Relaxed point defects in WP8O14 (R-3m)

Each is one defect in a periodic cell, named by the atoms that it adds and removes. Nearby atoms may have rearranged, and its site needn't be the most stable one. Unless it was free, the lattice is the bulk crystal's, which may come from another functional.

P in place of one O atom (O41P25W3, charge -1), loosely relaxed in r2SCAN+rVV10:
69
Lattice="-3.1 -1.7898 -8.7883 9.3001 -5.3694 0 0 -10.7388 0" pbc="T T T"
W 6.179 -7.149 -8.759
O 4.946 -14.949 -7.568
O -1.862 -9.579 -7.575
P 4.694 -13.407 -7.394
O 6.191 -12.804 -7.357
P 3.08 -10.677 -7.352
O 4.318 -9.67 -7.419
P -1.613 -8.038 -7.399
P 0.003 -5.304 -7.355
O -1.239 -4.301 -7.422
P 1.486 -13.424 -7.33
O -0.022 -12.877 -7.297
O 1.84 -9.651 -7.334
P 1.594 -8.06 -7.335
P 4.61 -8.087 -7.281
O 3.099 -7.506 -7.32
O 1.24 -4.278 -7.335
P -1.533 -2.717 -7.281
P 6.192 -16.015 -7.235
O 4.367 -13.262 -5.779
O 3.124 -11.057 -5.754
O -1.282 -7.894 -5.784
O -0.042 -5.688 -5.758
O 1.842 -13.237 -5.74
O 4.919 -8.04 -5.71
O 1.241 -7.866 -5.745
O -1.856 -2.685 -5.711
P 6.204 -16.012 -5.171
P 3.123 -12.522 -5.136
O 6.187 -10.75 -5.109
O 0.138 -10.706 -5.092
P -0.041 -7.152 -5.14
O 2.96 -5.314 -5.117
P 6.187 -7.314 -4.956
O 3.131 -12.525 -3.69
P 6.183 -10.741 -3.664
O -0.049 -7.152 -3.695
P 3.026 -5.33 -3.675
P 0.07 -10.722 -3.65
O 6.181 -7.707 -3.547
O 6.185 -12.208 -3.052
O 3.072 -6.795 -3.064
O 8.127 -15.333 -3.019
O 4.891 -10.057 -3.041
O 7.469 -10.054 -3.034
O 1.326 -10.016 -2.999
O 1.765 -4.617 -3.029
O 4.28 -4.582 -3.049
O 0.013 -1.443 -3.032
O 7.436 -13.584 -1.458
P 6.198 -12.565 -1.455
P 4.59 -9.807 -1.453
O 1.85 -8.209 -1.458
O 4.321 -8.218 -1.464
O 8.056 -8.216 -1.45
P 3.087 -7.19 -1.464
O 6.203 -4.995 -1.532
P 4.691 -4.435 -1.467
P 7.725 -15.169 -1.436
O 4.955 -13.587 -1.426
O 3.09 -10.366 -1.366
P 1.582 -9.801 -1.394
P 7.775 -9.793 -1.448
O -0.016 -4.993 -1.394
P 1.488 -4.419 -1.428
O 1.232 -2.838 -1.413
P -0.012 -1.8 -1.419
W 6.166 -10.714 -0.009
W 3.118 -5.341 -0.011

P in place of one O atom (O41P25W3, charge -3), loosely relaxed in r2SCAN+rVV10:
69
Lattice="-3.1 -1.7898 -8.7883 9.3001 -5.3694 0 0 -10.7388 0" pbc="T T T"
W 6.199 -7.174 -8.772
O -0.049 -12.857 -7.369
P 6.197 -12.079 -7.398
O 3.145 -7.479 -7.385
P 6.208 -16.061 -7.269
O 4.941 -15.116 -7.272
P 1.455 -13.44 -7.33
P 4.648 -13.415 -7.266
P 3.13 -10.739 -7.305
O -1.832 -9.758 -7.275
O 4.328 -9.654 -7.302
O 1.889 -9.64 -7.332
P 1.644 -8.057 -7.343
P 4.625 -8.082 -7.327
P -1.538 -8.008 -7.275
P -0.051 -5.381 -7.306
O -1.247 -4.292 -7.301
O 1.201 -4.277 -7.325
P -1.53 -2.718 -7.323
O 1.692 -13.197 -5.718
O 3.068 -11.088 -5.696
O 4.926 -7.895 -5.717
O 1.409 -7.826 -5.731
O 0.025 -5.722 -5.691
O -1.841 -2.532 -5.715
O 6.197 -16.472 -5.636
O 4.166 -13.39 -5.604
O -1.06 -8.026 -5.613
P 2.979 -12.548 -5.057
O 0.045 -10.819 -5.099
O 6.17 -10.534 -5.099
P 0.12 -7.182 -5.058
P 6.193 -7.188 -5.072
O 3.092 -5.4 -5.145
P 0.017 -10.786 -3.655
P 6.159 -10.653 -3.661
P 3.133 -5.379 -3.7
O 2.9 -12.489 -3.61
O 6.195 -7.254 -3.626
O 0.201 -7.141 -3.612
O 8.058 -15.401 -3.064
O 6.217 -12.137 -3.115
O 4.856 -10 -3.051
O 3.11 -6.833 -3.076
O 4.418 -4.663 -3.116
O 1.9 -4.609 -3.071
O 1.267 -10.04 -3.037
O 7.407 -9.93 -3.026
O -0.018 -1.499 -3.017
O 0.006 -5.008 -1.657
P 7.712 -15.177 -1.456
O 4.968 -13.598 -1.538
O 7.435 -13.588 -1.487
P 6.165 -12.533 -1.486
P 3.136 -7.173 -1.453
O 6.225 -5.031 -1.479
P 1.517 -4.471 -1.467
P 4.698 -4.482 -1.479
O 3.075 -10.398 -1.416
P 1.587 -9.812 -1.428
P 4.596 -9.839 -1.422
P 7.795 -9.843 -1.425
O 8.07 -8.251 -1.351
O 1.867 -8.233 -1.438
O 4.337 -8.234 -1.437
O 1.244 -2.879 -1.401
P 0.003 -1.842 -1.398
W 6.131 -10.741 -0.014
W 3.177 -5.359 -0.047

P in place of one O atom (O41P25W3, charge +2, atomic moments summing to 0.7 μB), loosely relaxed in r2SCAN+rVV10:
69
Lattice="-3.1 -1.7898 -8.7883 9.3001 -5.3694 0 0 -10.7388 0" pbc="T T T"
W 6.188 -7.17 -8.773
W -0.166 -7.183 -8.691
P -2.581 -6.858 -7.627
O 3.102 -7.509 -7.471
O 5.085 -14.983 -7.409
P 4.645 -13.454 -7.434
P 3.069 -10.694 -7.373
O 1.821 -9.652 -7.369
O 4.308 -9.682 -7.422
P 4.606 -8.109 -7.357
P 6.199 -16.121 -7.273
P 1.496 -13.451 -7.331
O -0.001 -12.877 -7.286
P 1.633 -8.072 -7.318
O 1.24 -4.317 -7.344
P -1.518 -2.685 -7.278
P -0.019 -5.289 -7.242
O -1.238 -4.272 -7.233
O -1.746 -9.859 -7.107
P -1.309 -8.361 -7.003
O 1.91 -13.296 -5.764
O 4.446 -13.214 -5.833
O 3.083 -11.068 -5.788
O 4.866 -7.961 -5.755
O 6.041 -16.477 -5.696
O 1.44 -7.816 -5.727
O 0.008 -5.733 -5.67
O -1.893 -2.488 -5.701
O -0.989 -8.096 -5.441
P 3.161 -12.523 -5.159
O 6.061 -10.773 -5.173
O -0.002 -10.747 -5.127
P 6.094 -7.203 -5.082
O 3.141 -5.397 -5.135
P 0.211 -7.152 -4.975
O 3.205 -12.538 -3.716
P 6.093 -10.755 -3.727
P -0.025 -10.746 -3.684
P 3.108 -5.378 -3.694
O 6.065 -7.221 -3.638
O 0.306 -7.071 -3.54
O 7.364 -9.99 -3.151
O 6.14 -12.214 -3.086
O 4.85 -10.012 -3.074
O 1.873 -4.576 -3.099
O 0.008 -1.465 -3.062
O 7.985 -15.427 -3.041
O 1.22 -9.986 -3.047
O 3.071 -6.811 -3.018
O 4.358 -4.666 -3.017
P 7.74 -9.782 -1.586
O -0.051 -4.989 -1.642
P 1.436 -4.411 -1.558
O 7.389 -13.627 -1.481
P 6.169 -12.59 -1.498
P 1.535 -9.832 -1.456
P 4.528 -9.817 -1.492
O 8.017 -8.213 -1.506
P 3.019 -7.239 -1.455
P 4.694 -4.443 -1.462
P -0.037 -1.821 -1.475
P 7.687 -15.21 -1.448
O 4.901 -13.615 -1.41
O 3.045 -10.388 -1.44
O 1.79 -8.234 -1.404
O 4.277 -8.226 -1.423
O 6.151 -5.043 -1.382
O 1.214 -2.85 -1.434
W 6.182 -10.739 -0.063

P in place of one O atom (O41P25W3, charge -2, atomic moments summing to 0.4 μB), loosely relaxed in r2SCAN+rVV10:
69
Lattice="-3.1 -1.7898 -8.7883 9.3001 -5.3694 0 0 -10.7388 0" pbc="T T T"
W 6.205 -7.17 -8.771
O -0.044 -12.865 -7.369
P 6.203 -12.131 -7.431
O 3.142 -7.49 -7.386
P 6.202 -16.043 -7.288
O 4.947 -15.068 -7.28
P 1.46 -13.434 -7.329
P 4.631 -13.424 -7.258
P 3.103 -10.719 -7.306
O -1.842 -9.704 -7.295
O 4.327 -9.663 -7.302
O 1.873 -9.65 -7.331
P -1.528 -8.051 -7.275
P 1.64 -8.058 -7.344
P 4.623 -8.086 -7.326
P -0.011 -5.353 -7.31
O -1.236 -4.299 -7.307
O 1.222 -4.285 -7.321
P -1.526 -2.721 -7.321
O 6.208 -16.452 -5.673
O 1.702 -13.211 -5.721
O 3.076 -11.092 -5.706
O 4.929 -7.885 -5.722
O 1.399 -7.837 -5.736
O 0.007 -5.733 -5.709
O -1.84 -2.529 -5.719
O 4.177 -13.392 -5.604
O -1.071 -8.044 -5.623
P 2.985 -12.549 -5.058
O 0.039 -10.81 -5.091
O 6.162 -10.575 -5.098
P 0.109 -7.192 -5.068
P 6.198 -7.171 -5.087
O 3.107 -5.406 -5.137
P 6.153 -10.665 -3.657
P 3.138 -5.38 -3.691
O 2.909 -12.486 -3.613
P 0.015 -10.779 -3.647
O 6.196 -7.209 -3.641
O 0.181 -7.146 -3.623
O 8.054 -15.396 -3.052
O 6.211 -12.147 -3.092
O 3.113 -6.836 -3.063
O 4.424 -4.67 -3.099
O 1.909 -4.604 -3.069
O 1.268 -10.031 -3.03
O 4.851 -10.01 -3.044
O 7.393 -9.926 -3.028
O -0.015 -1.492 -3.009
O 0.003 -5.008 -1.68
P 7.71 -15.176 -1.45
O 4.961 -13.6 -1.517
O 7.437 -13.586 -1.479
P 6.174 -12.55 -1.479
P 3.127 -7.188 -1.453
O 6.22 -5.018 -1.456
P 1.512 -4.474 -1.47
P 4.694 -4.468 -1.472
O 3.079 -10.388 -1.403
P 1.59 -9.807 -1.428
P 4.6 -9.833 -1.421
P 7.8 -9.841 -1.433
O 1.867 -8.223 -1.437
O 4.34 -8.234 -1.431
O 8.066 -8.248 -1.353
O 1.245 -2.88 -1.396
P 0.004 -1.849 -1.4
W 6.139 -10.748 -0.004
W 3.162 -5.366 -0.022

P in place of one W atom (O42P25W2, charge -1), loosely relaxed in r2SCAN+rVV10:
69
Lattice="-3.1 -1.7898 -8.7883 9.3001 -5.3694 0 0 -10.7388 0" pbc="T T T"
P 6.26 -17.116 -8.338
O -0.15 -13.015 -7.572
O 3.227 -7.641 -7.555
O 1.294 -4.322 -7.554
O 1.795 -9.697 -7.485
P 1.385 -13.468 -7.448
P 4.772 -8.306 -7.366
P 1.694 -8.101 -7.427
P -1.7 -2.928 -7.371
P 2.982 -10.746 -7.298
P 0.11 -5.364 -7.331
P 4.676 -13.311 -7.196
O 6.194 -12.724 -7.187
P -1.581 -7.924 -7.182
O 4.251 -9.855 -7.06
O -1.166 -4.487 -7.112
P 6.215 -15.841 -6.894
O 4.959 -14.866 -6.945
O -1.862 -9.465 -6.858
O 1.681 -13.367 -5.824
O 1.404 -7.953 -5.801
O 4.931 -7.866 -5.762
O -1.863 -2.509 -5.764
O 2.712 -11.102 -5.717
O 0.4 -5.673 -5.743
O 4.234 -13.041 -5.641
O -1.133 -7.607 -5.639
O 6.176 -16.409 -5.387
O -0.052 -10.984 -5.307
P 2.828 -12.542 -5.103
O 6.305 -10.695 -5.125
P 0.266 -7.093 -5.098
O 3.068 -5.364 -5.129
P 6.188 -7.241 -5.05
P -0.026 -10.777 -3.875
O 2.765 -12.597 -3.661
P 6.278 -10.728 -3.684
O 0.313 -7.111 -3.654
P 3.064 -5.362 -3.685
O 6.193 -7.396 -3.61
O 8.01 -15.29 -3.388
O 1.274 -9.964 -3.415
O 6.246 -12.199 -3.078
O 4.996 -10.014 -3.091
O 3.135 -6.822 -3.071
O 4.314 -4.598 -3.084
O -0.058 -1.4 -3.057
O 7.525 -10.019 -3.017
O 1.807 -4.651 -3.034
P 1.59 -9.921 -1.77
P 7.722 -15.274 -1.739
O 3.115 -10.447 -1.62
O 1.849 -8.319 -1.584
O 6.191 -5.053 -1.594
O 7.472 -13.67 -1.535
O 4.995 -13.624 -1.483
P 6.255 -12.611 -1.478
P 4.612 -9.85 -1.509
O 4.318 -8.273 -1.467
P 3.059 -7.26 -1.489
P 4.689 -4.468 -1.495
P 7.804 -9.795 -1.411
O 8.051 -8.212 -1.397
O 0.006 -5 -1.368
P 1.506 -4.424 -1.43
O 1.246 -2.84 -1.432
P -0.002 -1.756 -1.418
W 6.18 -10.745 -0.014
W 3.11 -5.396 -0.01

W in place of one O atom (O41P24W4, charge +2), loosely relaxed in r2SCAN+rVV10:
69
Lattice="-3.1 -1.7898 -8.7883 9.3001 -5.3694 0 0 -10.7388 0" pbc="T T T"
W -0.109 -7.123 -8.743
W 6.194 -11.81 -7.771
O -0.001 -12.899 -7.421
O 4.392 -9.707 -7.368
O 3.101 -7.544 -7.397
P 6.195 -16.056 -7.288
O 4.95 -15.05 -7.294
P 1.498 -13.443 -7.322
P 3.086 -10.687 -7.31
O 1.856 -9.664 -7.338
P 1.6 -8.082 -7.296
P 4.623 -8.069 -7.344
P 0.013 -5.31 -7.283
O -1.283 -4.322 -7.326
O 1.245 -4.287 -7.338
P -1.521 -2.69 -7.338
P 4.701 -13.467 -7.231
O -1.869 -9.673 -7.24
P -1.608 -8.093 -7.19
O 1.777 -13.209 -5.75
O 4.936 -7.927 -5.751
O 6.168 -16.465 -5.706
O 3.11 -11.071 -5.728
O 1.318 -7.855 -5.725
O 0.02 -5.688 -5.7
O -1.826 -2.514 -5.744
O 4.272 -13.345 -5.631
O -1.187 -7.939 -5.592
O 6.196 -10.906 -5.216
O 0.021 -10.644 -5.163
P 3.046 -12.528 -5.067
P 6.191 -7.183 -5.098
O 3.101 -5.376 -5.114
P 0.063 -7.148 -5.041
P 6.211 -10.815 -3.75
P 0.006 -10.666 -3.72
O 6.183 -7.22 -3.654
P 3.085 -5.362 -3.672
O 2.99 -12.486 -3.625
O 0.128 -7.1 -3.598
O 7.499 -10.069 -3.163
O 8.024 -15.348 -3.067
O 6.195 -12.237 -3.068
O 4.989 -10.018 -3.116
O 1.262 -9.942 -3.063
O 1.796 -4.63 -3.069
O 0.019 -1.397 -3.117
O 3.098 -6.807 -3.019
O 4.314 -4.592 -3.007
P 7.751 -9.747 -1.573
O 8.049 -8.191 -1.613
P 7.71 -15.187 -1.475
P 6.241 -12.578 -1.455
O 3.126 -10.379 -1.494
P 1.599 -9.815 -1.476
P 4.604 -9.795 -1.519
O 4.356 -8.215 -1.457
P 1.537 -4.366 -1.5
O 1.238 -2.807 -1.505
P -0.008 -1.776 -1.542
O 4.965 -13.568 -1.385
O 7.458 -13.596 -1.431
O 1.865 -8.231 -1.393
P 3.079 -7.207 -1.443
O 6.183 -5 -1.438
P 4.703 -4.412 -1.441
O -0.01 -4.959 -1.315
W 0 -10.732 -0.011
W 6.297 -10.699 -0.005

W in place of one O atom (O41P24W4, charge +6), loosely relaxed in r2SCAN+rVV10:
69
Lattice="-3.1 -1.7898 -8.7883 9.3001 -5.3694 0 0 -10.7388 0" pbc="T T T"
W 6.212 -17.828 -8.736
W 3.063 -12.587 -8.729
O 3.079 -7.504 -7.385
O -1.268 -4.293 -7.379
O 1.227 -4.304 -7.365
O -0.001 -12.876 -7.252
O 6.175 -12.85 -7.279
O 1.825 -9.671 -7.338
O -1.848 -9.633 -7.301
P 1.583 -8.091 -7.277
P -0.018 -5.285 -7.287
P -1.462 -2.718 -7.279
P 6.215 -15.997 -7.222
O 4.956 -15.028 -7.196
P 1.489 -13.479 -7.199
P 4.697 -13.458 -7.165
P 3.059 -10.675 -7.165
O 4.316 -9.67 -7.218
P 4.543 -8.096 -7.233
P -1.64 -8.048 -7.234
O -1.252 -7.857 -5.687
O 1.26 -7.859 -5.728
O -0.021 -5.673 -5.736
O -1.867 -2.588 -5.689
O 6.245 -16.424 -5.617
O 1.812 -13.296 -5.64
O 4.354 -13.207 -5.62
O 3.02 -11.069 -5.61
O 4.869 -7.843 -5.632
O 2.933 -5.254 -5.237
O -0.014 -10.759 -5.144
O 6.229 -10.736 -5.134
P 6.196 -7.17 -5.126
P 0.012 -7.114 -5.061
P 3.052 -12.544 -4.976
P 2.899 -5.235 -3.798
P 6.172 -10.829 -3.699
P 0.029 -10.672 -3.709
O 0.062 -7.071 -3.621
O 3.034 -12.597 -3.534
O 2.892 -6.711 -3.152
O 1.665 -4.521 -3.102
O 4.175 -4.498 -3.142
O 6.474 -12.215 -3.02
O 4.771 -10.431 -3.042
O 1.386 -10.263 -3.026
O -1.01 -9.652 -3.046
O 7.2 -9.741 -2.978
O -0.401 -1.366 -2.991
W 6.533 -7.383 -2.653
O 5.01 -8.019 -2.221
O 6.304 -5.753 -2.213
O 2.145 -8.417 -1.584
P 2.777 -6.996 -1.583
P 4.39 -4.307 -1.567
P 8.209 -14.843 -1.451
O 5.427 -13.887 -1.531
O -0.105 -4.943 -1.463
P 1.404 -4.377 -1.516
O 1.111 -2.79 -1.463
P 6.402 -12.586 -1.428
P 4.593 -10.413 -1.443
P 1.667 -9.951 -1.449
P 7.69 -9.916 -1.36
O 7.88 -8.128 -1.362
P -0.015 -1.714 -1.375
O 7.804 -13.343 -1.345
O 3.066 -10.68 -1.333
W 3.04 -5.344 -0.083

W in place of one O atom (O41P24W4, charge -2), loosely relaxed in r2SCAN+rVV10:
69
Lattice="-3.1 -1.7898 -8.7883 9.3001 -5.3694 0 0 -10.7388 0" pbc="T T T"
O -0.055 -12.885 -7.442
W 6.203 -11.737 -7.42
P 4.651 -8.055 -7.362
O 3.156 -7.515 -7.394
P -1.549 -2.694 -7.372
P 6.2 -15.933 -7.349
O 4.953 -14.975 -7.343
P 1.456 -13.436 -7.35
P 3.194 -10.766 -7.274
O 1.962 -9.664 -7.316
O 4.449 -9.694 -7.32
O -1.851 -9.607 -7.306
P 1.651 -8.098 -7.316
P -0.032 -5.37 -7.264
O -1.314 -4.324 -7.303
O 1.174 -4.277 -7.321
P 4.692 -13.281 -7.247
P -1.602 -7.923 -7.212
O 1.667 -13.193 -5.75
O 4.954 -7.872 -5.751
O -1.836 -2.485 -5.763
O 6.185 -16.408 -5.742
O 3.083 -11.109 -5.677
O 1.425 -7.851 -5.715
O 0.035 -5.73 -5.674
O 4.134 -13.435 -5.578
O -1.044 -8.052 -5.537
O 6.26 -10.852 -5.222
O 0.018 -10.77 -5.153
P 6.206 -7.111 -5.132
O 2.984 -5.36 -5.112
P 2.965 -12.585 -5.048
P 0.136 -7.204 -5.027
P 6.233 -10.787 -3.753
P 0.003 -10.725 -3.71
O 6.218 -7.143 -3.686
P 3.039 -5.346 -3.668
O 2.839 -12.517 -3.606
O 0.248 -7.111 -3.584
O 4.975 -10.021 -3.191
O 8.041 -15.358 -3.1
O 6.21 -12.23 -3.123
O 7.507 -10.072 -3.124
O 1.245 -9.961 -3.094
O 3.078 -6.805 -3.054
O 4.318 -4.611 -3.09
O -0.001 -1.436 -3.07
O 1.777 -4.641 -3.002
O 3.1 -10.371 -1.566
O 8.038 -8.226 -1.552
P 7.697 -15.162 -1.498
O 4.961 -13.598 -1.492
O 7.445 -13.581 -1.482
P 6.174 -12.559 -1.483
P 1.609 -9.794 -1.495
P 4.638 -9.827 -1.519
P 7.737 -9.817 -1.461
O 4.349 -8.231 -1.543
P 3.13 -7.186 -1.456
O 6.208 -5.001 -1.525
P 4.665 -4.458 -1.466
P -0.013 -1.825 -1.475
O 1.871 -8.22 -1.427
P 1.544 -4.43 -1.379
O 1.237 -2.835 -1.45
O -0.013 -4.98 -1.223
W 6.12 -10.731 -0.077
W -0.003 -10.724 -0.031
W 3.176 -5.362 -0.01

W in place of one O atom (O41P24W4, charge +3, atomic moments summing to 0.9 μB), loosely relaxed in r2SCAN+rVV10:
69
Lattice="-3.1 -1.7898 -8.7883 9.3001 -5.3694 0 0 -10.7388 0" pbc="T T T"
W 3.22 -12.488 -8.782
W -0.122 -7.129 -8.735
W 6.193 -11.912 -7.862
O 0.004 -12.89 -7.412
O 1.857 -9.667 -7.351
O 4.389 -9.694 -7.371
O 3.096 -7.535 -7.39
P 6.196 -16.079 -7.269
O 4.945 -15.067 -7.267
P 1.491 -13.447 -7.314
P 3.1 -10.676 -7.299
P 1.607 -8.087 -7.289
P 4.623 -8.06 -7.338
P -0.003 -5.299 -7.276
O -1.283 -4.309 -7.33
O 1.242 -4.29 -7.349
P -1.523 -2.68 -7.332
P 4.621 -13.514 -7.208
O -1.867 -9.687 -7.22
P -1.537 -8.136 -7.17
O 6.171 -16.474 -5.69
O 1.787 -13.216 -5.745
O 3.102 -11.061 -5.721
O 1.307 -7.86 -5.722
O 4.934 -7.931 -5.747
O 0.022 -5.681 -5.697
O -1.825 -2.521 -5.739
O 4.285 -13.318 -5.62
O -1.199 -7.918 -5.585
O 6.2 -10.929 -5.227
O 0.022 -10.617 -5.163
P 3.035 -12.51 -5.053
P 6.191 -7.197 -5.086
O 3.099 -5.369 -5.131
P 0.07 -7.133 -5.03
P 6.213 -10.829 -3.763
P 0.006 -10.646 -3.721
P 3.085 -5.365 -3.69
O 2.992 -12.477 -3.611
O 6.18 -7.244 -3.643
O 0.124 -7.088 -3.588
O 7.498 -10.068 -3.172
O 8.022 -15.334 -3.06
O 6.198 -12.246 -3.073
O 4.992 -10.032 -3.122
O 1.264 -9.93 -3.055
O 1.797 -4.623 -3.081
O 0.02 -1.382 -3.124
O 3.096 -6.808 -3.033
O 4.311 -4.599 -3.013
P 7.739 -9.723 -1.598
O 8.05 -8.179 -1.624
P -0.007 -1.754 -1.553
P 7.716 -15.188 -1.468
P 6.237 -12.59 -1.469
O 3.13 -10.377 -1.488
P 1.594 -9.816 -1.469
P 4.598 -9.793 -1.542
O 4.368 -8.215 -1.473
P 3.085 -7.217 -1.464
P 4.71 -4.409 -1.459
P 1.553 -4.341 -1.524
O 1.239 -2.794 -1.512
O 4.953 -13.567 -1.392
O 7.455 -13.594 -1.413
O 1.871 -8.228 -1.383
O 6.18 -4.998 -1.435
O -0.008 -4.937 -1.291
W 9.296 -5.369 -0.006

W in place of one P atom (O42P23W4, charge +1), loosely relaxed in r2SCAN+rVV10:
69
Lattice="-3.1 -1.7898 -8.7883 9.3001 -5.3694 0 0 -10.7388 0" pbc="T T T"
W 6.195 -7.15 -8.686
O 4.949 -14.98 -7.423
P 1.554 -13.477 -7.351
P 4.695 -13.39 -7.35
O 0.051 -12.9 -7.423
O 6.198 -12.828 -7.353
P 3.048 -10.715 -7.352
O 1.811 -9.692 -7.354
O 4.296 -9.699 -7.425
O -1.849 -9.61 -7.426
P 1.543 -8.109 -7.352
P 4.524 -8.124 -7.35
P -1.598 -8.019 -7.352
O 3.047 -7.533 -7.421
O -1.199 -4.329 -7.424
O 1.287 -4.321 -7.353
P -1.426 -2.754 -7.351
P 6.2 -15.962 -7.349
P 0.05 -5.344 -7.349
O 1.843 -13.271 -5.754
O 4.37 -13.242 -5.753
O 3.079 -11.067 -5.754
O -1.275 -7.873 -5.755
O 1.251 -7.906 -5.755
O 0.017 -5.7 -5.753
O 6.204 -16.148 -5.677
O 4.686 -8.032 -5.677
O -1.588 -2.66 -5.679
P 3.098 -12.527 -5.12
O -0.051 -10.771 -5.078
O 6.202 -10.674 -5.125
P -0.002 -7.16 -5.12
W 6.199 -7.157 -5.11
O 3.158 -5.402 -5.124
O 3.095 -12.526 -3.675
P 6.201 -10.73 -3.678
O -0.004 -7.162 -3.676
P 3.108 -5.374 -3.678
P -0.004 -10.742 -3.633
O 6.2 -7.156 -3.42
O 6.226 -12.193 -3.071
O 4.923 -10.011 -3.056
O 7.452 -9.966 -3.054
O 3.088 -6.84 -3.054
O 4.395 -4.673 -3.054
O 1.854 -4.619 -3.072
O 8.036 -15.393 -2.992
O 1.251 -10.018 -3.007
O -0.014 -1.454 -2.991
O 4.972 -13.603 -1.469
P 6.208 -12.575 -1.47
P 4.596 -9.829 -1.457
P 7.798 -9.818 -1.456
P 3.085 -7.211 -1.455
O 0.007 -5.003 -1.471
P 1.514 -4.445 -1.471
P 4.698 -4.448 -1.456
P 7.699 -15.174 -1.407
O 7.456 -13.596 -1.428
O 3.088 -10.397 -1.427
P 1.601 -9.816 -1.419
O 1.841 -8.237 -1.425
O 4.322 -8.242 -1.446
O 8.063 -8.225 -1.403
O 6.209 -5.016 -1.406
O 1.254 -2.854 -1.428
P 0.009 -1.853 -1.405
W 6.198 -10.737 -0.021
W 3.096 -5.361 -0.017

One interstitial O atom (O85P48W6, charge -2), loosely relaxed in r2SCAN+rVV10:
139
Lattice="6.2001 -10.7388 0 -3.1 -8.949 8.7883 -9.3001 -1.7898 -8.7883" pbc="T T T"
P -3.158 -10.407 -7.554
P -4.381 -8.278 -7.57
O -7.423 -4.288 -7.538
P -6.211 -5.326 -7.336
P -7.719 -2.72 -7.34
O -4.359 -9.674 -6.707
O -1.836 -13.456 -5.766
O -6.369 -5.598 -5.762
O -4.368 -13.305 -5.746
O -7.496 -7.871 -5.74
O -2.934 -11.211 -5.638
O -4.966 -7.666 -5.622
P -3.046 -12.591 -5.09
O -6.336 -10.824 -5.117
O 0.085 -10.787 -5.145
P -6.219 -7.077 -5.081
O -9.342 -5.39 -5.102
O -3.061 -5.255 -5.136
P -3.105 -16.11 -3.659
O -3.067 -12.821 -3.652
P -6.253 -10.773 -3.681
P 0.023 -10.767 -3.705
P -3.082 -5.321 -3.697
O -6.442 -6.977 -3.644
O 0.009 -12.22 -3.06
O -4.978 -10.03 -3.085
O -1.248 -10.031 -3.095
O 1.271 -10.02 -3.068
O -3.087 -6.794 -3.094
O -4.355 -4.615 -3.057
O -1.815 -4.613 -3.051
O -4.369 -15.39 -3.02
O -1.842 -15.383 -3.038
O -6.22 -12.222 -3.027
O -7.496 -10.023 -3.03
O -9.316 -6.828 -3.024
P -0.005 -12.586 -1.462
O -3.108 -10.384 -1.505
P -4.621 -9.82 -1.497
P -1.596 -9.827 -1.503
P 1.594 -9.82 -1.475
O -4.343 -8.229 -1.512
O -1.858 -8.236 -1.511
O 1.822 -8.235 -1.46
P -3.097 -7.205 -1.506
P -4.691 -4.449 -1.462
P -1.472 -4.43 -1.459
O -6.192 -15.741 -1.437
P -7.711 -15.209 -1.439
P -4.69 -15.194 -1.431
P -1.514 -15.201 -1.449
O -7.444 -13.609 -1.409
O -4.954 -13.601 -1.409
O -1.236 -13.61 -1.436
O 1.247 -13.598 -1.434
P -6.205 -12.594 -1.436
O -9.312 -10.386 -1.416
O 3.08 -10.422 -1.449
P -10.831 -9.817 -1.443
P -7.812 -9.82 -1.439
O -10.531 -8.236 -1.446
O -8.058 -8.233 -1.416
P -9.306 -7.21 -1.436
O -6.193 -5.009 -1.443
O 0.018 -5.007 -1.44
O -1.229 -2.851 -1.429
W -3.084 -16.105 0.027
W -6.19 -10.734 0.001
W -0.011 -10.736 -0.023
W -3.083 -5.378 -0.023
O -6.598 -18.136 0.112
O 0.035 -16.456 1.41
P 3.111 -14.258 1.418
O -8.052 -13.245 1.443
O -4.324 -13.24 1.446
O -1.843 -13.227 1.397
O 1.853 -13.248 1.411
O 4.335 -13.234 1.39
P -7.805 -11.664 1.45
P -4.602 -11.656 1.444
P 1.591 -11.658 1.433
P -1.591 -11.643 1.431
O -9.299 -11.092 1.442
O -3.098 -11.082 1.421
O 3.085 -11.091 1.44
P 0.007 -8.898 1.437
O -4.937 -7.879 1.434
O -1.24 -7.878 1.421
O 1.246 -7.891 1.446
P -4.665 -6.291 1.43
P -1.481 -6.285 1.423
O 0.017 -5.736 1.395
P -1.478 -17.007 1.465
P -3.076 -14.259 1.455
P 4.611 -11.633 1.48
P -6.189 -8.894 1.452
O -7.419 -7.859 1.467
P 1.542 -6.3 1.486
P -4.666 -17.018 1.568
O -4.856 -18.603 1.679
O -6.133 -16.387 1.673
O 3.109 -14.64 3.016
O -7.455 -11.463 3.043
O -4.923 -11.462 3.041
O -1.273 -11.469 3.032
O 1.248 -11.484 3.027
O -6.177 -9.277 3.049
O -0.012 -9.287 3.031
O -4.342 -6.097 3.029
O -1.815 -6.089 3.021
O -4.252 -16.778 3.148
O -1.741 -16.782 3.07
O -3.021 -14.59 3.061
P -3.077 -5.358 3.646
P -2.993 -16.04 3.716
O -0.003 -14.235 3.667
P -6.192 -10.741 3.666
P -0.005 -10.744 3.655
O -3.043 -9.004 3.665
O 3.124 -16.093 5.09
P -0.011 -14.261 5.114
O -6.193 -10.747 5.111
O 0.005 -10.741 5.1
P -3.068 -8.999 5.112
O -2.951 -16.007 5.16
O -0.053 -15.733 5.694
O 1.283 -13.578 5.738
O -1.251 -13.515 5.749
O -3.042 -10.446 5.747
O -4.369 -8.309 5.693
O -1.831 -8.217 5.736
O 1.151 -17.239 7.1
P 1.496 -18.788 7.287
P -0.015 -16.16 7.284
P -1.557 -13.392 7.372
O -1.845 -11.806 7.388
P -3.075 -10.765 7.375
W 3.075 -19.665 8.762
W 0.015 -14.351 8.762
